Relaxed structures from a DFT study of these cases:
- a 2-atom Ir cluster on Ge(100)-(2×1), with one H on each dimer atom
- a single Ir adatom on Ge(100)-(2×1), with one H on each dimer atom
- a 3-atom Ir cluster on Ge(100)-(2×1), with one H on each dimer atom

They can include metastable forms and reference structures, such as a clean host or a free molecule. Learned potentials proposed many of the starting structures, and made any amorphous part.

A slab (Ge56H24Ir3, net moment 1 μB), relaxed in r2SCAN+rVV10 with the first 32 atoms held:
83
Lattice="11.3135 0 0 0 11.3135 0 0 0 29.2" pbc="T T F"
H 3.676 0.85 2.007
H 9.33 0.848 2
H 4.807 1.982 2.007
H 10.466 1.984 2
H 0.845 3.676 2
H 6.504 3.679 2.007
H 1.981 4.812 2
H 7.635 4.81 2.007
H 3.673 6.505 2
H 9.332 6.507 2.007
H 4.81 7.641 2
H 10.464 7.638 2.007
H 0.847 9.335 2.007
H 6.502 9.333 2
H 1.979 10.467 2.007
H 7.638 10.469 2
Ge 2.827 0.002 2.937
Ge 8.484 0.002 2.937
Ge -0.001 2.83 2.937
Ge 5.656 2.83 2.937
Ge 2.827 5.659 2.937
Ge 8.484 5.659 2.937
Ge -0.001 8.487 2.937
Ge 5.656 8.487 2.937
Ge 1.413 1.416 4.352
Ge 7.07 1.416 4.352
Ge 4.241 4.244 4.352
Ge 9.898 4.244 4.352
Ge 1.413 7.073 4.352
Ge 7.07 7.073 4.352
Ge 4.241 9.901 4.352
Ge 9.898 9.901 4.352
Ge 8.505 2.825 5.739
Ge 8.472 8.479 5.735
Ge 2.825 2.836 5.769
Ge 0.027 5.659 5.772
Ge 5.624 5.698 5.757
Ge 2.847 8.461 5.794
Ge 0.006 11.312 5.752
Ge 5.628 11.307 5.778
Ge 7.078 4.276 7.064
Ge 9.923 7.118 7.123
Ge 4.182 1.385 7.195
Ge 9.959 1.461 7.161
Ge 1.439 4.256 7.22
Ge 7.003 9.805 7.159
Ge 1.425 9.905 7.155
Ge 4.252 7.067 7.299
Ge 8.411 0.02 8.396
Ge 5.581 2.972 8.437
Ge 8.53 5.641 8.442
Ge 11.276 8.552 8.582
Ge 0.137 2.765 8.66
Ge 2.824 5.645 8.75
Ge 2.767 11.279 8.653
Ge 5.667 8.461 8.794
Ge 6.81 1.289 9.677
Ge 9.885 4.188 9.873
Ge 9.97 10.237 9.897
Ge 7.2 6.916 10.048
Ge 4.296 4.154 10.129
Ge 1.303 7.129 10.075
Ge 1.385 1.294 10.233
Ge 4.204 9.961 10.156
Ge 8.077 3.119 11.083
Ge 6.313 4.969 11.294
Ge 10.861 5.899 11.294
Ge 3.453 2.188 11.358
Ge 9.115 7.66 11.421
Ge 5.379 0.421 11.458
Ir 10.672 0.665 11.47
Ge 2.425 8.793 11.478
Ir 7.995 0.849 11.87
H 11.018 2.192 11.915
Ir 9.295 9.8 12.246
Ge 0.382 10.091 12.431
H 11.298 5.466 12.701
H 3.017 8.09 12.72
H 3.132 2.655 12.795
H 6.045 5.336 12.767
H 7.318 1.617 13.039
H 8.141 10.978 13.08
H 8.416 8.911 13.298

A slab (Ge56H24Ir3, net moment 1 μB), relaxed in r2SCAN+rVV10 with the first 32 atoms held:
83
Lattice="11.3135 0 0 0 11.3135 0 0 0 29.2" pbc="T T F"
H 3.676 0.85 2.007
H 9.33 0.848 2
H 4.807 1.982 2.007
H 10.466 1.984 2
H 0.845 3.676 2
H 6.504 3.679 2.007
H 1.981 4.812 2
H 7.635 4.81 2.007
H 3.673 6.505 2
H 9.332 6.507 2.007
H 4.81 7.641 2
H 10.464 7.638 2.007
H 0.847 9.335 2.007
H 6.502 9.333 2
H 1.979 10.467 2.007
H 7.638 10.469 2
Ge 2.827 0.002 2.937
Ge 8.484 0.002 2.937
Ge -0.001 2.83 2.937
Ge 5.656 2.83 2.937
Ge 2.827 5.659 2.937
Ge 8.484 5.659 2.937
Ge -0.001 8.487 2.937
Ge 5.656 8.487 2.937
Ge 1.413 1.416 4.352
Ge 7.07 1.416 4.352
Ge 4.241 4.244 4.352
Ge 9.898 4.244 4.352
Ge 1.413 7.073 4.352
Ge 7.07 7.073 4.352
Ge 4.241 9.901 4.352
Ge 9.898 9.901 4.352
Ge 2.834 2.84 5.735
Ge 8.49 2.81 5.736
Ge 0.007 11.299 5.749
Ge 0.011 5.679 5.774
Ge 5.611 5.699 5.755
Ge 2.858 8.458 5.788
Ge 8.471 8.501 5.768
Ge 5.645 11.298 5.773
Ge 4.18 1.393 7.141
Ge 7.015 4.22 7.052
Ge 1.422 9.879 7.15
Ge 9.857 1.349 7.152
Ge 1.509 4.307 7.165
Ge 9.928 7.128 7.181
Ge 7.056 9.896 7.222
Ge 4.249 7.07 7.313
Ge 11.306 2.871 8.391
Ge 8.313 5.741 8.408
Ge 5.657 2.787 8.453
Ge 2.734 0.031 8.593
Ge 0.049 8.528 8.638
Ge 5.659 8.538 8.745
Ge 8.543 11.208 8.669
Ge 2.884 5.615 8.796
Ge 10.036 4.512 9.617
Ge 1.069 1.335 9.931
Ge 7.125 1.467 9.899
Ge 4.361 4.046 10.082
Ge 1.403 7.113 10.137
Ge 7.153 7.051 10.1
Ge 4.206 10.079 10.094
Ge 10.011 9.892 10.21
Ge 8.146 3.4 10.976
Ge 6.274 5.078 11.248
Ge 9.129 7.834 11.349
Ge 5.392 0.552 11.353
Ge 10.902 5.95 11.39
Ir 10.574 0.565 11.504
Ge 2.55 8.895 11.467
Ge 3.707 2.34 11.793
Ir 10.439 3.406 11.88
H 9.106 11.309 11.886
Ir 1.481 1.973 12.168
Ge 1.226 10.909 12.383
H 9.846 1.912 12.488
H 6.006 5.321 12.744
H 3.24 8.3 12.714
H 5.952 11.277 12.66
H 8.686 8.141 12.794
H 0.466 3.368 12.935
H 9.686 4.143 13.026

A slab (Ge56H24Ir3, net moment 1 μB), relaxed in r2SCAN+rVV10 with the first 32 atoms held:
83
Lattice="11.3135 0 0 0 11.3135 0 0 0 29.2" pbc="T T F"
H 3.676 0.85 2.007
H 9.33 0.848 2
H 4.807 1.982 2.007
H 10.466 1.984 2
H 0.845 3.676 2
H 6.504 3.679 2.007
H 1.981 4.812 2
H 7.635 4.81 2.007
H 3.673 6.505 2
H 9.332 6.507 2.007
H 4.81 7.641 2
H 10.464 7.638 2.007
H 0.847 9.335 2.007
H 6.502 9.333 2
H 1.979 10.467 2.007
H 7.638 10.469 2
Ge 2.827 0.002 2.937
Ge 8.484 0.002 2.937
Ge -0.001 2.83 2.937
Ge 5.656 2.83 2.937
Ge 2.827 5.659 2.937
Ge 8.484 5.659 2.937
Ge -0.001 8.487 2.937
Ge 5.656 8.487 2.937
Ge 1.413 1.416 4.352
Ge 7.07 1.416 4.352
Ge 4.241 4.244 4.352
Ge 9.898 4.244 4.352
Ge 1.413 7.073 4.352
Ge 7.07 7.073 4.352
Ge 4.241 9.901 4.352
Ge 9.898 9.901 4.352
Ge 2.847 2.827 5.748
Ge 0.012 5.666 5.732
Ge 11.304 11.299 5.747
Ge 8.474 2.811 5.757
Ge 5.622 5.676 5.763
Ge 2.842 8.488 5.779
Ge 8.453 8.532 5.766
Ge 5.688 11.285 5.785
Ge 4.266 1.405 7.148
Ge 7.025 4.222 7.121
Ge 1.463 4.287 7.131
Ge 9.911 7.114 7.079
Ge 9.837 1.323 7.168
Ge 4.24 7.082 7.249
Ge 1.428 9.933 7.16
Ge 7.078 9.902 7.315
Ge 11.26 2.856 8.368
Ge 8.391 5.767 8.393
Ge 0.042 8.451 8.504
Ge 2.816 0.07 8.584
Ge 5.688 2.776 8.577
Ge 2.888 5.584 8.693
Ge 5.618 8.491 8.745
Ge 8.517 11.287 8.815
Ge 9.721 4.187 9.644
Ge 1.524 1.783 9.851
Ge 1.37 7.011 10.004
Ge 4.332 4.104 10.112
Ge 7.1 6.981 10.061
Ge 10.058 9.766 10.098
Ge 4.119 9.963 10.098
Ge 7.054 1.484 10.189
Ge 10.74 5.968 11.098
Ir 2.316 3.566 11.262
Ge 9.055 7.835 11.267
Ge 8.185 3.36 11.403
Ge 6.282 5.048 11.35
Ge 2.331 8.799 11.36
Ge 5.243 0.347 11.483
H 10.513 2.013 11.731
Ge 0.545 10.52 11.65
Ir 0.859 1.416 12.111
Ir 10.598 3.729 12.115
Ge 3.234 1.645 12.349
H 0.974 3.999 12.414
H 8.754 8.134 12.747
H 2.861 8.329 12.726
H 5.843 10.967 12.725
H 5.916 5.506 12.776
H 10.159 4.932 13.081
H 10.691 3.124 13.583

A slab (Ge56H24Ir3, net moment 1 μB), relaxed in PBEsol with the first 32 atoms held:
83
Lattice="11.3135 0 0 0 11.3135 0 0 0 29.2" pbc="T T F"
H 3.676 0.85 2.007
H 9.33 0.848 2
H 4.807 1.982 2.007
H 10.466 1.984 2
H 0.845 3.676 2
H 6.504 3.679 2.007
H 1.981 4.812 2
H 7.635 4.81 2.007
H 3.673 6.505 2
H 9.332 6.507 2.007
H 4.81 7.641 2
H 10.464 7.638 2.007
H 0.847 9.335 2.007
H 6.502 9.333 2
H 1.979 10.467 2.007
H 7.638 10.469 2
Ge 2.827 0.002 2.937
Ge 8.484 0.002 2.937
Ge -0.001 2.83 2.937
Ge 5.656 2.83 2.937
Ge 2.827 5.659 2.937
Ge 8.484 5.659 2.937
Ge -0.001 8.487 2.937
Ge 5.656 8.487 2.937
Ge 1.413 1.416 4.352
Ge 7.07 1.416 4.352
Ge 4.241 4.244 4.352
Ge 9.898 4.244 4.352
Ge 1.413 7.073 4.352
Ge 7.07 7.073 4.352
Ge 4.241 9.901 4.352
Ge 9.898 9.901 4.352
Ge 2.84 2.837 5.737
Ge 8.488 2.81 5.741
Ge 0.009 5.681 5.781
Ge 5.607 5.703 5.761
Ge 2.858 8.458 5.793
Ge 8.473 8.497 5.777
Ge 0.009 11.297 5.755
Ge 5.646 11.297 5.777
Ge 7.005 4.213 7.061
Ge 9.848 1.34 7.158
Ge 4.178 1.387 7.152
Ge 1.524 4.316 7.162
Ge 9.922 7.119 7.207
Ge 1.418 9.873 7.166
Ge 7.059 9.9 7.231
Ge 4.249 7.075 7.327
Ge 11.3 2.883 8.37
Ge 8.292 5.73 8.436
Ge 5.657 2.776 8.475
Ge 2.727 0.034 8.613
Ge 0.042 8.526 8.668
Ge 8.552 11.198 8.695
Ge 2.888 5.616 8.812
Ge 5.657 8.549 8.76
Ge 10.086 4.56 9.612
Ge 1.06 1.366 9.929
Ge 7.147 1.475 9.924
Ge 4.359 4.042 10.102
Ge 7.148 7.065 10.123
Ge 4.21 10.098 10.125
Ge 1.398 7.104 10.163
Ge 10.022 9.901 10.253
Ge 8.168 3.433 10.974
Ge 6.279 5.079 11.26
Ge 5.4 0.578 11.381
Ge 9.138 7.827 11.372
Ir 10.577 0.601 11.503
Ge 10.909 5.95 11.457
Ge 2.543 8.898 11.483
H 9.082 0.05 11.831
Ge 3.695 2.344 11.819
Ir 10.458 3.412 11.865
Ir 1.458 1.997 12.186
Ge 1.252 10.934 12.353
H 9.823 1.925 12.48
H 5.953 11.293 12.702
H 6.019 5.31 12.772
H 8.685 8.128 12.829
H 3.218 8.331 12.766
H 0.524 3.422 12.905
H 9.697 4.158 13.015

A slab (Ge56H24Ir3, net moment 1 μB), relaxed in rev-vdW-DF2 with the first 32 atoms held:
83
Lattice="11.3135 0 0 0 11.3135 0 0 0 29.2" pbc="T T F"
H 3.676 0.85 2.007
H 9.33 0.848 2
H 4.807 1.982 2.007
H 10.466 1.984 2
H 0.845 3.676 2
H 6.504 3.679 2.007
H 1.981 4.812 2
H 7.635 4.81 2.007
H 3.673 6.505 2
H 9.332 6.507 2.007
H 4.81 7.641 2
H 10.464 7.638 2.007
H 0.847 9.335 2.007
H 6.502 9.333 2
H 1.979 10.467 2.007
H 7.638 10.469 2
Ge 2.827 0.002 2.937
Ge 8.484 0.002 2.937
Ge -0.001 2.83 2.937
Ge 5.656 2.83 2.937
Ge 2.827 5.659 2.937
Ge 8.484 5.659 2.937
Ge -0.001 8.487 2.937
Ge 5.656 8.487 2.937
Ge 1.413 1.416 4.352
Ge 7.07 1.416 4.352
Ge 4.241 4.244 4.352
Ge 9.898 4.244 4.352
Ge 1.413 7.073 4.352
Ge 7.07 7.073 4.352
Ge 4.241 9.901 4.352
Ge 9.898 9.901 4.352
Ge 2.836 2.836 5.766
Ge 8.49 2.811 5.774
Ge 0.006 5.681 5.811
Ge 5.612 5.699 5.792
Ge 2.857 8.46 5.823
Ge 8.476 8.492 5.805
Ge 0.01 11.301 5.789
Ge 5.644 11.299 5.805
Ge 7.011 4.216 7.128
Ge 4.17 1.384 7.21
Ge 9.858 1.353 7.223
Ge 1.513 4.308 7.219
Ge 1.421 9.878 7.227
Ge 9.921 7.118 7.27
Ge 7.059 9.898 7.277
Ge 4.245 7.069 7.379
Ge 11.307 2.885 8.494
Ge 8.301 5.724 8.546
Ge 5.644 2.779 8.552
Ge 2.73 0.032 8.715
Ge 0.052 8.524 8.753
Ge 5.654 8.548 8.83
Ge 8.556 11.194 8.76
Ge 2.879 5.607 8.889
Ge 10.114 4.584 9.775
Ge 7.146 1.473 10.006
Ge 1.069 1.365 10.085
Ge 4.319 4.012 10.214
Ge 7.135 7.076 10.238
Ge 4.216 10.083 10.24
Ge 1.403 7.101 10.282
Ge 10.025 9.909 10.353
Ge 8.143 3.441 11.101
Ge 6.226 5.096 11.394
Ge 5.44 0.547 11.517
Ge 9.121 7.853 11.523
Ge 2.556 8.889 11.64
Ir 10.563 0.592 11.67
Ge 10.931 5.97 11.675
H 9.071 0.019 11.989
Ge 3.723 2.322 12.02
Ir 10.421 3.41 12.064
Ir 1.459 2.003 12.363
Ge 1.211 10.925 12.624
H 9.798 1.921 12.677
H 6.034 11.239 12.818
H 5.97 5.338 12.913
H 3.28 8.269 12.883
H 8.64 8.195 12.97
H 0.438 3.367 13.161
H 9.627 4.169 13.191
